Relaxed structures: RhAgF6

In RhAgF6, one Ag atom in 4 was replaced by Li, Au or Bi. All runs used one cell of 32 atoms, in which the atoms and the lattice relaxed.

Li substituting for Ag in RhAgF6 (R-3), 1 in 4, spin-polarized, relaxed in r2SCAN:
{"group": "R-3", "cell": {"a": 10.07, "c": 14.323}, "sites": [["Ag", "9e", 0, 0.5, 0], ["F", "18f", 0.0029, 0.3407, 0.4325], ["F", "18f", 0.0152, 0.8392, 0.754], ["F", "18f", 0.0204, 0.162, 0.5767], ["F", "18f", 0.0285, 0.1835, 0.9164], ["Li", "3a", 0, 0, 0], ["Rh", "3b", 0, 0, 0.5], ["Rh", "9d", 0, 0.5, 0.5]]}

Li substituting for Ag in RhAgF6 (R-3), 1 in 4, spin-polarized, relaxed in PBEsol:
{"group": "R-3", "cell": {"a": 10.217, "c": 14.319}, "sites": [["Ag", "9e", 0, 0.5, 0], ["F", "18f", 0.004, 0.3428, 0.4328], ["F", "18f", 0.0096, 0.1553, 0.577], ["F", "18f", 0.0215, 0.8407, 0.7542], ["F", "18f", 0.0314, 0.1836, 0.9158], ["Li", "3a", 0, 0, 0], ["Rh", "3b", 0, 0, 0.5], ["Rh", "9d", 0, 0.5, 0.5]]}

Au substituting for Ag in RhAgF6 (R-3), 1 in 4, spin-polarized, relaxed in r2SCAN:
{"group": "R-3", "cell": {"a": 10.075, "c": 14.492}, "sites": [["Ag", "9e", 0, 0.5, 0], ["Au", "3a", 0, 0, 0], ["F", "18f", 0.0064, 0.6835, 0.9071], ["F", "18f", 0.0073, 0.1576, 0.5763], ["F", "18f", 0.008, 0.1792, 0.9123], ["F", "18f", 0.0196, 0.8429, 0.7558], ["Rh", "3b", 0, 0, 0.5], ["Rh", "9d", 0, 0.5, 0.5]]}

Au substituting for Ag in RhAgF6 (R-3), 1 in 4, spin-polarized, relaxed in PBEsol:
{"group": "R-3", "cell": {"a": 10.183, "c": 14.497}, "sites": [["Ag", "9e", 0, 0.5, 0], ["Au", "3a", 0, 0, 0], ["F", "18f", 0.006, 0.6555, 0.5754], ["F", "18f", 0.0072, 0.1551, 0.576], ["F", "18f", 0.0111, 0.1809, 0.9103], ["F", "18f", 0.0185, 0.8389, 0.7567], ["Rh", "3b", 0, 0, 0.5], ["Rh", "9d", 0, 0.5, 0.5]]}

Bi substituting for Ag in RhAgF6 (R-3), 1 in 4, spin-polarized, relaxed in r2SCAN:
{"group": "R-3", "cell": {"a": 10.222, "c": 14.632}, "sites": [["Ag", "9e", 0, 0.5, 0], ["Bi", "3a", 0, 0, 0], ["F", "18f", 0.001, 0.1786, 0.906], ["F", "18f", 0.0047, 0.849, 0.4246], ["F", "18f", 0.0122, 0.6989, 0.9136], ["F", "18f", 0.0205, 0.8394, 0.7562], ["Rh", "3b", 0, 0, 0.5], ["Rh", "9d", 0, 0.5, 0.5]]}

Bi substituting for Ag in RhAgF6 (R-3), 1 in 4, spin-polarized, relaxed in PBEsol:
{"group": "R-3", "cell": {"a": 10.304, "c": 14.624}, "sites": [["Ag", "9e", 0, 0.5, 0], ["Bi", "3a", 0, 0, 0], ["F", "18f", 0.0011, 0.1509, 0.5752], ["F", "18f", 0.006, 0.1802, 0.9074], ["F", "18f", 0.0107, 0.6498, 0.581], ["F", "18f", 0.0168, 0.8347, 0.7586], ["Rh", "3b", 0, 0, 0.5], ["Rh", "9d", 0, 0.5, 0.5]]}
